Relaxed crystal structures

Lu2MgTiO6 (P21/c), relaxed in r2SCANh:
{"group": "P2_1/n", "cell": {"a": 5.2, "b": 5.527, "c": 7.572, "beta": 90.47}, "sites": [["Lu", "4e", 0.9791, 0.0692, 0.2525], ["Mg", "2b", 0.5, 0, 0], ["Ti", "2c", 0, 0.5, 0], ["O", "4e", 0.1226, 0.4515, 0.2426], ["O", "4e", 0.6977, 0.313, 0.059], ["O", "4e", 0.1828, 0.2024, 0.9331]]}

Lu2ZnTiO6 (P21/c), relaxed in r2SCANh:
{"group": "P2_1/n", "cell": {"a": 5.203, "b": 5.555, "c": 7.608, "beta": 90.92}, "sites": [["Lu", "4e", 0.9769, 0.0718, 0.2536], ["Zn", "2b", 0.5, 0, 0], ["Ti", "2c", 0, 0.5, 0], ["O", "4e", 0.1278, 0.4483, 0.24], ["O", "4e", 0.6979, 0.3161, 0.0593], ["O", "4e", 0.179, 0.2037, 0.9297]]}

LiLu5Ti2O12 (P21/c), relaxed in r2SCANh:
{"group": "P2_1/c", "cell": {"a": 10.493, "b": 5.631, "c": 9.312, "beta": 124.55}, "sites": [["Li", "2a", 0, 0, 0], ["Lu", "2b", 0.5, 0, 0], ["Ti", "4e", 0.247, 0.5086, 0.9963], ["Lu", "4e", 0.3414, 0.0702, 0.2321], ["Lu", "4e", 0.885, 0.0784, 0.27], ["O", "4e", 0.9282, 0.4534, 0.2419], ["O", "4e", 0.4409, 0.4352, 0.2335], ["O", "4e", 0.1268, 0.3247, 0.0515], ["O", "4e", 0.6363, 0.3207, 0.0751], ["O", "4e", 0.8066, 0.2098, 0.9397], ["O", "4e", 0.2931, 0.1979, 0.9161]]}

LiLu5Ti2O12 (P-1), relaxed in r2SCANh:
{"group": "P-1", "cell": {"a": 5.223, "b": 5.557, "c": 7.892, "alpha": 88.77, "beta": 90.72, "gamma": 89.64}, "sites": [["Li", "1d", 0.5, 0, 0], ["Lu", "1g", 0, 0.5, 0.5], ["Ti", "1c", 0, 0.5, 0], ["Ti", "1f", 0.5, 0, 0.5], ["Lu", "2i", 0.9579, 0.0627, 0.2271], ["Lu", "2i", 0.484, 0.4176, 0.7806], ["O", "2i", 0.123, 0.4416, 0.2368], ["O", "2i", 0.6622, 0.0657, 0.718], ["O", "2i", 0.697, 0.3175, 0.0451], ["O", "2i", 0.2188, 0.1911, 0.5875], ["O", "2i", 0.1849, 0.205, 0.9431], ["O", "2i", 0.6754, 0.289, 0.4007]]}

LiLu5Ti2O12 (Cc), relaxed in r2SCANh:
{"group": "Cc", "cell": {"a": 10.515, "b": 11.266, "c": 9.367, "beta": 124.72}, "sites": [["Li", "4a", 0, 0.8681, 0], ["Lu", "4a", 0.5108, 0.8744, 0.0007], ["Ti", "4a", 0.2613, 0.1318, 0.0118], ["Ti", "4a", 0.754, 0.1176, -0.0041], ["Lu", "4a", 0.3529, 0.9059, 0.2415], ["Lu", "4a", 0.8937, 0.9172, 0.2778], ["Lu", "4a", 0.6531, 0.8327, 0.7436], ["Lu", "4a", 0.1292, 0.8454, 0.7576], ["O", "4a", 0.9307, 0.0997, 0.2398], ["O", "4a", 0.4508, 0.0933, 0.2397], ["O", "4a", 0.0668, 0.6537, 0.7636], ["O", "4a", 0.5798, 0.6561, 0.7767], ["O", "4a", 0.1379, 0.0382, 0.065], ["O", "4a", 0.6392, 0.0347, 0.0662], ["O", "4a", 0.8728, 0.7158, 0.9378], ["O", "4a", 0.3852, 0.7098, 0.9533], ["O", "4a", 0.8055, 0.9781, 0.9289], ["O", "4a", 0.3071, 0.9762, 0.9293], ["O", "4a", 0.1987, 0.7731, 0.0636], ["O", "4a", 0.7209, 0.7731, 0.098]]}

LiLu5Ti2O12 (P-1), relaxed in r2SCANh:
{"group": "P-1", "cell": {"a": 7.798, "b": 7.65, "c": 7.641, "alpha": 90.09, "beta": 90.33, "gamma": 86.23}, "sites": [["Li", "1a", 0, 0, 0], ["Li", "1g", 0, 0.5, 0.5], ["Lu", "1e", 0.5, 0.5, 0], ["Lu", "1f", 0.5, 0, 0.5], ["Ti", "1d", 0.5, 0, 0], ["Ti", "1c", 0, 0.5, 0], ["Ti", "1b", 0, 0, 0.5], ["Ti", "1h", 0.5, 0.5, 0.5], ["Lu", "2i", 0.2573, 0.8059, 0.2329], ["Lu", "2i", 0.7893, 0.292, 0.2674], ["Lu", "2i", 0.7283, 0.7133, 0.743], ["Lu", "2i", 0.1908, 0.2284, 0.7562], ["O", "2i", 0.0285, 0.4225, 0.242], ["O", "2i", 0.5413, 0.8972, 0.2354], ["O", "2i", 0.0869, 0.9661, 0.7364], ["O", "2i", 0.603, 0.4558, 0.7368], ["O", "2i", 0.2676, 0.0668, 0.0694], ["O", "2i", 0.7606, 0.5662, 0.051], ["O", "2i", 0.4446, 0.7381, 0.5746], ["O", "2i", 0.9353, 0.2395, 0.5586], ["O", "2i", 0.9473, 0.2631, 0.9361], ["O", "2i", 0.4175, 0.7675, 0.9325], ["O", "2i", 0.234, 0.0614, 0.4282], ["O", "2i", 0.7281, 0.5652, 0.4281]]}

LiLu5Ti2O12 (P-1), relaxed in r2SCANh:
{"group": "P-1", "cell": {"a": 5.257, "b": 11.205, "c": 9.578, "alpha": 125.79, "beta": 90.7, "gamma": 89.93}, "sites": [["Li", "1a", 0, 0, 0], ["Li", "1f", 0.5, 0, 0.5], ["Lu", "1c", 0, 0.5, 0], ["Lu", "1h", 0.5, 0.5, 0.5], ["Ti", "2i", 0.4852, 0.2421, 0.9926], ["Ti", "2i", -0.0008, 0.2423, 0.4962], ["Lu", "2i", 0.4761, 0.1487, 0.2407], ["Lu", "2i", 0.4778, 0.6782, 0.2728], ["Lu", "2i", 0.9822, 0.6021, 0.7601], ["Lu", "2i", 0.9681, 0.087, 0.7524], ["O", "2i", 0.6303, 0.3362, 0.2368], ["O", "2i", 0.6433, 0.8367, 0.2315], ["O", "2i", 0.1408, 0.4018, 0.7371], ["O", "2i", 0.1305, 0.8939, 0.7311], ["O", "2i", 0.1993, 0.1856, 0.0568], ["O", "2i", 0.2055, 0.6935, 0.0664], ["O", "2i", 0.7101, 0.3736, 0.5641], ["O", "2i", 0.6927, 0.8674, 0.5581], ["O", "2i", 0.6758, 0.0701, 0.9293], ["O", "2i", 0.6753, 0.561, 0.914], ["O", "2i", 0.1751, 0.3566, 0.4192], ["O", "2i", 0.1711, 0.8584, 0.4247]]}

Lu10Mg3Ti3O24 (P-1), relaxed in r2SCANh:
{"group": "P-1", "cell": {"a": 5.25, "b": 5.6, "c": 15.589, "alpha": 90.79, "beta": 90.49, "gamma": 90.29}, "sites": [["Mg", "1d", 0.5, 0, 0], ["Ti", "1c", 0, 0.5, 0], ["Mg", "2i", -0.0112, 0.5046, 0.242], ["Ti", "2i", 0.5083, 0.0098, 0.2402], ["Lu", "1f", 0.5, 0, 0.5], ["Lu", "1g", 0, 0.5, 0.5], ["Lu", "2i", 0.9887, 0.0738, 0.1203], ["Lu", "2i", 0.5132, 0.5756, 0.1179], ["Lu", "2i", 0.4672, 0.4439, 0.3564], ["Lu", "2i", 0.0308, 0.9308, 0.3553], ["O", "2i", 0.118, 0.4554, 0.1174], ["O", "2i", 0.3819, 0.9559, 0.1228], ["O", "2i", 0.6352, 0.0657, 0.3602], ["O", "2i", 0.8516, 0.5697, 0.3665], ["O", "2i", 0.6939, 0.3201, 0.0263], ["O", "2i", 0.1775, 0.1982, 0.9699], ["O", "2i", 0.1993, 0.1915, 0.2655], ["O", "2i", 0.8023, 0.8233, 0.2113], ["O", "2i", 0.6778, 0.3046, 0.2076], ["O", "2i", 0.3146, 0.711, 0.2683], ["O", "2i", 0.6907, 0.3028, 0.5535], ["O", "2i", 0.1891, 0.1947, 0.445]]}

LiLu5Ti2O12 (P-1), relaxed in r2SCANh:
{"group": "P-1", "cell": {"a": 7.648, "b": 7.603, "c": 7.9, "alpha": 88.53, "beta": 89.63, "gamma": 86.48}, "sites": [["Li", "2i", 0.2573, 0.733, 0.9733], ["Lu", "2i", 0.2467, 0.2491, 0.5006], ["Ti", "2i", 0.2504, 0.2495, -0.0005], ["Ti", "2i", 0.2482, 0.7496, 0.504], ["Lu", "2i", 0.5083, 0.555, 0.2303], ["Lu", "2i", 0.011, 0.0513, 0.2239], ["Lu", "2i", 0.4523, 0.9683, 0.7796], ["Lu", "2i", 0.9492, 0.4651, 0.7825], ["O", "2i", 0.2824, 0.159, 0.2376], ["O", "2i", 0.7818, 0.6592, 0.2362], ["O", "2i", 0.3618, 0.7008, 0.7256], ["O", "2i", 0.8694, 0.2014, 0.7081], ["O", "2i", 0.5075, 0.8096, 0.0465], ["O", "2i", 0.0066, 0.311, 0.0434], ["O", "2i", 0.2069, 0.9856, 0.592], ["O", "2i", 0.7046, 0.4863, 0.5837], ["O", "2i", 0.1951, 0.01, 0.9454], ["O", "2i", 0.695, 0.5106, 0.9405], ["O", "2i", 0.4819, 0.8064, 0.4047], ["O", "2i", 0.9821, 0.3068, 0.3948]]}

LiLu5Ti2O12 (P-1), relaxed in r2SCANh:
{"group": "P-1", "cell": {"a": 9.333, "b": 5.597, "c": 13.094, "alpha": 89.8, "beta": 87.4, "gamma": 89.59}, "sites": [["Li", "2i", 0.1567, 0.4957, 0.824], ["Li", "1b", 0, 0, 0.5], ["Lu", "1h", 0.5, 0.5, 0.5], ["Lu", "2i", 0.3389, 0.0071, 0.1649], ["Ti", "1a", 0, 0, 0], ["Ti", "1e", 0.5, 0.5, 0], ["Ti", "2i", 0.325, 0.0014, 0.6622], ["Ti", "2i", 0.8362, 0.5012, 0.6692], ["Lu", "2i", 0.1399, 0.5649, 0.0861], ["Lu", "2i", 0.4691, 0.5641, 0.7591], ["Lu", "2i", 0.8478, 0.5788, 0.427], ["Lu", "2i", 0.6863, 0.9183, 0.1016], ["Lu", "2i", 0.0082, 0.919, 0.7565], ["Lu", "2i", 0.3047, 0.9337, 0.4231], ["O", "2i", 0.2009, 0.9429, 0.0377], ["O", "2i", 0.5342, 0.9334, 0.6954], ["O", "2i", 0.8693, 0.9535, 0.3752], ["O", "2i", 0.6998, 0.57, 0.0202], ["O", "2i", 0.0302, 0.5417, 0.7073], ["O", "2i", 0.3738, 0.5654, 0.3621], ["O", "2i", 0.9326, 0.8265, 0.1203], ["O", "2i", 0.2632, 0.8154, 0.7783], ["O", "2i", 0.6216, 0.8173, 0.4603], ["O", "2i", 0.4643, 0.6931, 0.1227], ["O", "2i", 0.7817, 0.6736, 0.7936], ["O", "2i", 0.1018, 0.6795, 0.4495], ["O", "2i", 0.0214, 0.7029, 0.9231], ["O", "2i", 0.3323, 0.7011, 0.5788], ["O", "2i", 0.6883, 0.7121, 0.2551], ["O", "2i", 0.4868, 0.7854, 0.9078], ["O", "2i", 0.8508, 0.7853, 0.5891], ["O", "2i", 0.1749, 0.8119, 0.252]]}

NaLu5Ti2O12 (P-1), relaxed in r2SCANh:
{"group": "P-1", "cell": {"a": 5.288, "b": 5.636, "c": 7.863, "alpha": 88.94, "beta": 90.65, "gamma": 89.95}, "sites": [["Na", "1d", 0.5, 0, 0], ["Lu", "1g", 0, 0.5, 0.5], ["Ti", "1c", 0, 0.5, 0], ["Ti", "1f", 0.5, 0, 0.5], ["Lu", "2i", 0.966, 0.0633, 0.2324], ["Lu", "2i", 0.4828, 0.4217, 0.7768], ["O", "2i", 0.1306, 0.4357, 0.2387], ["O", "2i", 0.66, 0.0692, 0.7172], ["O", "2i", 0.6973, 0.3318, 0.0486], ["O", "2i", 0.2171, 0.1896, 0.5826], ["O", "2i", 0.1639, 0.2084, 0.9354], ["O", "2i", 0.677, 0.2886, 0.4023]]}

Lu2BeTiO6 (Pc), relaxed in r2SCANh:
{"group": "Pn", "cell": {"a": 5.326, "b": 5.558, "c": 6.972, "beta": 88.53}, "sites": [["Be", "2a", 0.54, 0.7745, 0.02], ["Ti", "2a", -0.0325, 0.2396, 0.0014], ["Lu", "2a", 0.9718, 0.8207, 0.2552], ["Lu", "2a", -0.0348, 0.6676, 0.749], ["O", "2a", 0.0482, 0.2163, 0.2731], ["O", "2a", 0.8638, 0.2808, 0.7307], ["O", "2a", 0.6364, 0.0614, 0.0536], ["O", "2a", 0.2526, 0.4138, 0.9494], ["O", "2a", 0.1054, 0.9459, 0.9515], ["O", "2a", 0.7659, 0.5653, 0.0514]]}

Lu2MgTiO6 (Cm), relaxed in r2SCANh:
{"group": "Cm", "cell": {"a": 5.971, "b": 10.333, "c": 11.774, "beta": 90.7}, "sites": [["Lu", "2a", 0, 0, 0.272], ["Lu", "2a", 0.0049, 0, 0.7789], ["Lu", "4b", 0.0145, 0.3357, 0.2284], ["Lu", "4b", 0.0175, 0.3334, 0.7401], ["Ti", "2a", 0.3438, 0, 0.0018], ["Mg", "4b", 0.8458, 0.1668, 0.0014], ["Mg", "2a", 0.6749, 0, 0.5003], ["Ti", "4b", 0.1775, 0.167, 0.5006], ["O", "2a", 0.308, 0, 0.1689], ["O", "4b", 0.8583, 0.1562, 0.1707], ["O", "2a", 0.6973, 0, 0.6643], ["O", "4b", 0.1671, 0.1502, 0.661], ["O", "2a", 0.6507, 0, 0.3366], ["O", "4b", 0.1908, 0.1819, 0.3435], ["O", "2a", 0.3733, 0, 0.8368], ["O", "4b", 0.835, 0.1798, 0.8325], ["O", "2a", 0.0377, 0, 0.4787], ["O", "2a", 0.0335, 0, 0.9765], ["O", "4b", 1.0003, 0.3465, 0.0215], ["O", "4b", 0.9965, 0.318, 0.5169]]}

Lu2MgTiO6 (Ibca), relaxed in r2SCANh:
{"group": "Ibca", "cell": {"a": 9.917, "b": 9.877, "c": 9.883}, "sites": [["Ti", "8b", 0.25, 0.25, 0.25], ["Mg", "8c", 0.9628, 0, 0.25], ["Lu", "8d", 0.25, 0.9636, 0], ["Lu", "8e", 0, 0.25, 0.9577], ["O", "16f", 0.3808, 0.1679, 0.3769], ["O", "16f", 0.3789, 0.386, 0.1683], ["O", "16f", 0.1628, 0.3779, 0.3776]]}

Lu2MgTiO6 (Pmc21), relaxed in r2SCANh:
{"group": "Pmc2_1", "cell": {"a": 10.344, "b": 5.967, "c": 11.77}, "sites": [["Lu", "2a", 0, -0.0036, 0.2698], ["Lu", "2b", 0.5, 0.505, 0.274], ["Lu", "4c", 0.3334, 0.0031, 0.232], ["Lu", "4c", 0.1668, 0.4969, 0.2309], ["Ti", "2a", 0, 0.3217, -0.0036], ["Ti", "4c", 0.3328, 0.3202, -0.0012], ["Mg", "2b", 0.5, 0.8334, -0.0011], ["Mg", "4c", 0.1666, 0.8333, -0.0032], ["O", "2a", 0, 0.3075, 0.1599], ["O", "4c", 0.3484, 0.3575, 0.1606], ["O", "2b", 0.5, 0.8076, 0.1662], ["O", "4c", 0.1548, 0.8376, 0.1642], ["O", "2a", 0, 0.3716, 0.8371], ["O", "4c", 0.3182, 0.3228, 0.8377], ["O", "2b", 0.5, 0.8489, 0.8319], ["O", "4c", 0.1786, 0.8184, 0.8302], ["O", "2a", 0, 0.0225, 0.9728], ["O", "4c", 0.3329, 0.0218, 0.0171], ["O", "2b", 0.5, 0.4663, 0.9761], ["O", "4c", 0.1664, 0.4674, 0.0142]]}
